Relaxed structures from a DFT study of the reaction CF3CO* → CF3* + CO* on Rh(111) precovered with 6.0 O per nm²

They can include metastable forms and reference structures, such as a clean host or a free molecule. Learned potentials proposed many of the starting structures, and made any amorphous part.

A slab (O6Rh64), relaxed in rev-vdW-DF2 with the first 32 atoms held:
70
Lattice="10.7803 0 0 -5.3901 9.336 0 0 0 25" pbc="T T F"
Rh 0 1.556 6
Rh 2.695 1.556 6
Rh 5.39 1.556 6
Rh 8.085 1.556 6
Rh -1.347 3.89 6
Rh 1.347 3.89 6
Rh 4.043 3.89 6
Rh 6.738 3.89 6
Rh -2.695 6.224 6
Rh 0 6.224 6
Rh 2.695 6.224 6
Rh 5.39 6.224 6
Rh -4.043 8.558 6
Rh -1.348 8.558 6
Rh 1.348 8.558 6
Rh 4.043 8.558 6
Rh 1.347 0.778 8.2
Rh 4.043 0.778 8.2
Rh 6.738 0.778 8.2
Rh 9.433 0.778 8.2
Rh 0 3.112 8.2
Rh 2.695 3.112 8.2
Rh 5.39 3.112 8.2
Rh 8.085 3.112 8.2
Rh -1.347 5.446 8.2
Rh 1.347 5.446 8.2
Rh 4.043 5.446 8.2
Rh 6.738 5.446 8.2
Rh -2.695 7.78 8.2
Rh 0 7.78 8.2
Rh 2.695 7.78 8.2
Rh 5.39 7.78 8.2
Rh 2.687 0.002 10.336
Rh 5.385 0.004 10.335
Rh 1.348 2.339 10.347
Rh 4.046 6.999 10.33
Rh 8.087 0.001 10.35
Rh 10.773 0.006 10.393
Rh 4.048 2.331 10.395
Rh 9.431 2.332 10.412
Rh 6.738 2.354 10.38
Rh 0.002 4.662 10.352
Rh 2.699 4.668 10.408
Rh 5.385 4.671 10.351
Rh 8.084 4.662 10.355
Rh -1.356 6.991 10.357
Rh 1.356 7.009 10.37
Rh 6.717 6.994 10.422
Rh 0.021 6.289 12.512
Rh -1.36 8.502 12.519
Rh 2.74 1.531 12.605
Rh 5.365 1.526 12.589
Rh 8.049 1.502 12.599
Rh 3.978 3.814 12.58
Rh -1.381 3.871 12.648
Rh 1.338 3.936 12.604
Rh 2.622 6.224 12.606
Rh -2.675 6.284 12.59
Rh -4.022 8.564 12.568
Rh 1.3 8.564 12.581
Rh 4.033 8.562 12.569
Rh -0.026 1.546 12.708
Rh 6.748 3.916 12.66
Rh 5.369 6.264 12.713
O 5.244 4.576 13.825
O 3.892 7.081 13.842
O 1.442 0.716 13.862
O 6.688 0.746 13.862
O 0.054 3.195 13.877
O -2.658 4.813 13.867
